Relaxed crystal structures

Ca2La2O5 (I4/mmm), relaxed in r2SCAN:
{"group": "I4/mmm", "cell": {"a": 3.5, "c": 24.326}, "sites": [["Ca", "4e", 0, 0, 0.2977], ["La", "4e", 0, 0, 0.0875], ["O", "2a", 0, 0, 0], ["O", "4e", 0, 0, 0.2006], ["O", "4e", 0, 0, 0.3934]]}

Ca2La2O5 (C2/m), relaxed in r2SCAN:
{"group": "C2/m", "cell": {"a": 11.513, "b": 3.578, "c": 9.035, "beta": 124.87}, "sites": [["Ca", "4i", 0.0884, 0.5, 0.8944], ["La", "4i", 0.7579, 0, 0.6861], ["O", "2a", 0, 0, 0], ["O", "4i", 0.1964, 0, 0.8187], ["O", "4i", 0.8672, 0.5, 0.6346]]}

Ca2La2O5 (P-3), relaxed in r2SCAN:
{"group": "P-3", "cell": {"a": 6.877, "c": 24.153}, "sites": [["O", "1a", 0, 0, 0], ["O", "2d", "1/3", "2/3", -0.0035], ["La", "6g", 0.3357, 0.0069, 0.0616], ["O", "6g", 0.6606, -0.0074, 0.0883], ["O", "6g", 0.3337, 0.0086, 0.1634], ["La", "6g", 0.6498, -0.0163, 0.191], ["O", "2d", "1/3", "2/3", 0.2595], ["O", "6g", 0.8455, 0.6619, 0.2774], ["La", "2c", 0, 0, 0.3244], ["Ca", "6g", 0.4913, 0.0009, 0.3256], ["O", "2d", "2/3", "1/3", 0.3865], ["O", "6g", 0.1703, 0.3386, 0.3864], ["Ca", "2d", "1/3", "2/3", 0.4423], ["Ca", "6g", 0.8321, 0.6624, 0.4434], ["O", "1b", 0, 0, 0.5], ["O", "3f", 0.5, 0, 0.5]]}

Ca2La2O5 (C2/m), relaxed in r2SCAN:
{"group": "C2/m", "cell": {"a": 14.714, "b": 3.628, "c": 42.047, "beta": 87.64}, "sites": [["O", "2b", 0, 0.5, 0], ["O", "4i", 0.327, 0.5, 0.002], ["La", "4i", 0.1792, 0.5, 0.033], ["La", "4i", 0.9412, 0, 0.0396], ["O", "4i", 0.2976, 0.5, 0.0682], ["O", "4i", 0.1246, 0, 0.0732], ["O", "4i", 0.4443, 0, 0.0763], ["La", "4i", 0.2948, 0, 0.1037], ["La", "4i", 0.0612, 0.5, 0.1133], ["O", "4i", 0.2113, 0.5, 0.1347], ["O", "4i", 0.0474, 0, 0.1482], ["O", "4i", 0.3711, 0, 0.1557], ["La", "4i", 0.1929, 0, 0.1792], ["La", "4i", 0.9176, 0, 0.186], ["O", "4i", 0.7517, 0, 0.2074], ["O", "4i", 0.0615, 0, 0.2149], ["O", "4i", 0.901, 0.5, 0.2376], ["La", "4i", 0.0609, 0.5, 0.2495], ["La", "4i", 0.8363, 0, 0.2685], ["O", "4i", 0.1856, 0.5, 0.2805], ["O", "4i", 0.004, 0, 0.2914], ["Ca", "4i", 0.1569, 0, 0.3118], ["O", "4i", 0.317, 0, 0.3166], ["Ca", "4i", 0.9685, 0.5, 0.3308], ["O", "4i", 0.123, 0.5, 0.3488], ["Ca", "4i", 0.2839, 0.5, 0.3573], ["O", "4i", 0.9374, 0, 0.3702], ["Ca", "4i", 0.0926, 0, 0.3853], ["O", "4i", 0.2519, 0, 0.3959], ["Ca", "4i", 0.9066, 0.5, 0.4094], ["O", "4i", 0.0618, 0.5, 0.4237], ["Ca", "4i", 0.2193, 0.5, 0.4353], ["O", "4i", 0.8749, 0, 0.4482], ["Ca", "4i", 0.0311, 0, 0.4616], ["O", "4i", 0.1881, 0, 0.474], ["Ca", "4i", 0.8437, 0.5, 0.4871], ["O", "2d", 0, 0.5, 0.5]]}

Ca2La2O5 (C2/m), relaxed in r2SCAN:
{"group": "C2/m", "cell": {"a": 14.399, "b": 3.657, "c": 16.293, "beta": 94.8}, "sites": [["La", "4i", 0.8653, 0.5, 0.0289], ["O", "4i", 0.6893, 0.5, 0.0503], ["O", "4i", 0.0346, 0.5, 0.0843], ["O", "4i", 0.8933, 0, 0.154], ["La", "4i", 0.0775, 0, 0.1647], ["La", "4i", 0.8687, 0.5, 0.2467], ["O", "4i", 0.2096, 0, 0.2569], ["O", "4i", 0.033, 0.5, 0.2953], ["Ca", "4i", 0.1922, 0.5, 0.3389], ["O", "4i", 0.3581, 0.5, 0.3592], ["Ca", "4i", 0.0181, 0, 0.3969], ["O", "4i", 0.1762, 0, 0.4413], ["Ca", "4i", 0.34, 0, 0.464], ["O", "2d", 0, 0.5, 0.5]]}

Ca2La2O5 (C2/m), relaxed in r2SCAN:
{"group": "C2/m", "cell": {"a": 14.397, "b": 3.655, "c": 32.637, "beta": 95.36}, "sites": [["O", "2b", 0, 0.5, 0], ["La", "4i", 0.1623, 0.5, 0.0291], ["O", "4i", 0.8244, 0, 0.0181], ["La", "4i", 0.9547, 0, 0.067], ["O", "4i", 0.1338, 0, 0.0766], ["O", "4i", -0.0078, 0.5, 0.1073], ["O", "4i", 0.8374, 0, 0.1234], ["La", "4i", 0.1617, 0.5, 0.1365], ["La", "4i", 0.892, 0.5, 0.1635], ["O", "4i", 0.2188, 0, 0.1762], ["O", "4i", 0.0613, 0.5, 0.192], ["O", "4i", 0.9207, 0, 0.2268], ["La", "4i", 0.1046, 0, 0.2326], ["La", "4i", 0.8962, 0.5, 0.2727], ["O", "4i", 0.238, 0, 0.2783], ["O", "4i", 0.0619, 0.5, 0.2966], ["Ca", "4i", 0.2219, 0.5, 0.3192], ["O", "4i", 0.3873, 0.5, 0.33], ["Ca", "4i", 0.0481, 0, 0.3475], ["O", "4i", 0.2073, 0, 0.3697], ["Ca", "4i", 0.3703, 0, 0.3825], ["O", "4i", 0.0309, 0.5, 0.3985], ["Ca", "4i", 0.1921, 0.5, 0.4174], ["O", "4i", 0.3551, 0.5, 0.4319], ["Ca", "4i", 0.0158, 0, 0.4494], ["O", "4i", 0.1765, 0, 0.4679], ["Ca", "4i", 0.3389, 0, 0.4828], ["O", "2d", 0, 0.5, 0.5]]}

Ca2La2O5 (C2/m), relaxed in r2SCAN:
{"group": "C2/m", "cell": {"a": 14.443, "b": 3.702, "c": 16.224, "beta": 92.15}, "sites": [["La", "4i", 0.8621, 0.5, 0.0407], ["O", "4i", 0.684, 0.5, 0.0399], ["O", "4i", 0.0372, 0.5, 0.0795], ["O", "4i", 0.9034, 0, 0.1588], ["La", "4i", 0.0769, 0, 0.1528], ["Ca", "4i", 0.8882, 0.5, 0.2469], ["O", "4i", 0.2236, 0, 0.2421], ["O", "4i", 0.0408, 0.5, 0.2969], ["La", "4i", 0.2039, 0.5, 0.3248], ["O", "4i", 0.3634, 0.5, 0.3685], ["Ca", "4i", 0.0183, 0, 0.3942], ["O", "4i", 0.1804, 0, 0.4344], ["Ca", "4i", 0.3446, 0, 0.4657], ["O", "2d", 0, 0.5, 0.5]]}

Ca6La4Y2O15 (C2/m), relaxed in r2SCAN:
{"group": "C2/m", "cell": {"a": 14.273, "b": 3.601, "c": 16.152, "beta": 92.86}, "sites": [["La", "4i", 0.8632, 0.5, 0.0395], ["O", "4i", 0.6871, 0.5, 0.0457], ["O", "4i", 0.0359, 0.5, 0.0805], ["O", "4i", 0.9005, 0, 0.1599], ["La", "4i", 0.0783, 0, 0.1578], ["Ca", "4i", 0.8827, 0.5, 0.2489], ["O", "4i", 0.2202, 0, 0.2538], ["O", "4i", 0.0456, 0.5, 0.2984], ["Y", "4i", 0.2021, 0.5, 0.3292], ["O", "4i", 0.3574, 0.5, 0.3673], ["Ca", "4i", 0.0181, 0, 0.3933], ["O", "4i", 0.1804, 0, 0.4318], ["Ca", "4i", 0.3431, 0, 0.465], ["O", "2d", 0, 0.5, 0.5]]}

Ca2La2O5 (C2/m), relaxed in r2SCAN:
{"group": "C2/m", "cell": {"a": 13.887, "b": 3.898, "c": 14.104, "beta": 125.7}, "sites": [["O", "2b", 0, 0.5, 0], ["O", "4i", 0.3324, 0.5, 1.0134], ["La", "4i", 0.2214, 0.5, 0.0962], ["La", "4i", 0.0353, 0, 0.1742], ["O", "4i", 0.4227, 0.5, 0.2523], ["O", "4i", 0.2593, 0, 0.2619], ["Ca", "4i", 0.4781, 0, 0.351], ["O", "4i", 0.6076, 0, 0.297], ["Ca", "4i", 0.3002, 0.5, 0.3647], ["O", "2c", 0, 0, 0.5]]}

Ca2La2O5 (P-1), relaxed in r2SCAN:
{"group": "P-1", "cell": {"a": 6.862, "b": 6.862, "c": 24.239, "alpha": 92.8, "beta": 84.79, "gamma": 120.07}, "sites": [["O", "1a", 0, 0, 0], ["O", "2i", 0.3541, 0.6786, 0.001], ["La", "2i", 0.3196, 0.0041, 0.0618], ["La", "2i", 0.9828, 0.3287, 0.0619], ["La", "2i", 0.6416, 0.6685, 0.0621], ["O", "2i", 0.6431, 0.0058, 0.092], ["O", "2i", 0.9719, 0.6633, 0.0835], ["O", "2i", 0.3031, 0.3328, 0.0912], ["O", "2i", 0.2785, -0.0036, 0.1628], ["O", "2i", 0.9528, 0.3431, 0.1647], ["O", "2i", 0.6166, 0.6675, 0.1636], ["La", "2i", 0.6061, 0.0041, 0.1958], ["La", "2i", 0.9403, 0.6706, 0.1852], ["La", "2i", 0.2756, 0.3315, 0.1947], ["O", "2i", 0.394, 0.6685, 0.2702], ["O", "2i", 0.9009, 0.6695, 0.2806], ["O", "2i", 0.428, 0.184, 0.2705], ["O", "2i", 0.9075, 0.1432, 0.2698], ["Ca", "2i", 0.065, 0.0002, 0.3242], ["Ca", "2i", 0.5521, -0.0051, 0.329], ["La", "2i", 0.0476, 0.4863, 0.3223], ["Ca", "2i", 0.5555, 0.5046, 0.3244], ["O", "2i", 0.6992, 0.3287, 0.3866], ["O", "2i", 0.2039, 0.3317, 0.386], ["O", "2i", 0.7011, 0.8349, 0.3866], ["O", "2i", 0.2056, 0.8317, 0.3857], ["Ca", "2i", 0.353, 0.6662, 0.4436], ["Ca", "2i", 0.8495, 0.6678, 0.4424], ["Ca", "2i", 0.3515, 0.1669, 0.4423], ["Ca", "2i", 0.8501, 0.1624, 0.4438], ["O", "1b", 0, 0, 0.5], ["O", "1f", 0.5, 0, 0.5], ["O", "1g", 0, 0.5, 0.5], ["O", "1h", 0.5, 0.5, 0.5]]}

Ca2La2O5 (P-1), relaxed in r2SCAN:
{"group": "P-1", "cell": {"a": 6.861, "b": 6.873, "c": 24.374, "alpha": 82.57, "beta": 86.41, "gamma": 60.11}, "sites": [["O", "1a", 0, 0, 0], ["O", "2i", 0.3386, 0.3308, 0.0031], ["La", "2i", 0.6641, 0.9801, 0.0614], ["La", "2i", 0.3345, 0.6339, 0.0616], ["La", "2i", 0.0073, 0.2989, 0.0621], ["O", "2i", 0.9949, 0.6278, 0.0874], ["O", "2i", 0.6725, 0.2957, 0.089], ["O", "2i", 0.3374, 0.9531, 0.0883], ["O", "2i", 0.6655, 0.9327, 0.1626], ["O", "2i", 0.3302, 0.5876, 0.1634], ["O", "2i", 0.0123, 0.2522, 0.1652], ["La", "2i", 0.9876, 0.5866, 0.1883], ["La", "2i", 0.6712, 0.2534, 0.1937], ["La", "2i", 0.3501, 0.8928, 0.1916], ["O", "2i", 0.6665, 0.538, 0.2589], ["O", "2i", 0.6698, 0.0431, 0.2783], ["O", "2i", 0.186, 0.9939, 0.2787], ["O", "2i", 0.1533, 0.5212, 0.2776], ["La", "2i", 0.9909, 0.3202, 0.322], ["Ca", "2i", 0.0004, 0.8261, 0.3263], ["Ca", "2i", 0.5125, 0.835, 0.326], ["Ca", "2i", 0.4827, 0.3441, 0.327], ["O", "2i", 0.8326, 0.6321, 0.386], ["O", "2i", 0.8298, 0.1385, 0.3879], ["O", "2i", 0.3379, 0.634, 0.3871], ["O", "2i", 0.3301, 0.1384, 0.3852], ["Ca", "2i", 0.6661, 0.9442, 0.4427], ["Ca", "2i", 0.6635, 0.4447, 0.4436], ["Ca", "2i", 0.1688, 0.939, 0.4433], ["Ca", "2i", 0.1661, 0.4437, 0.4431], ["O", "2i", 0.0011, 0.2498, 0.5005], ["O", "2i", 0.4995, 0.2486, 0.5]]}

Ca2La2O5 (P21/c), relaxed in r2SCAN:
{"group": "P2_1/c", "cell": {"a": 12.247, "b": 6.729, "c": 7.05, "beta": 98.37}, "sites": [["Ca", "4e", 0.0024, 0.2499, 0.0006], ["Ca", "4e", 0.2122, 0.0024, 0.8034], ["La", "4e", 0.2163, 0.5083, 0.8051], ["La", "4e", 0.4651, 0.2441, 0.1161], ["O", "4e", 0.0025, 0.5005, 0.7508], ["O", "4e", 0.1884, 0.7499, 0.5477], ["O", "4e", 0.1981, 0.2496, 0.0499], ["O", "4e", 0.3992, 0.0252, 0.8505], ["O", "4e", 0.405, 0.0214, 0.351]]}
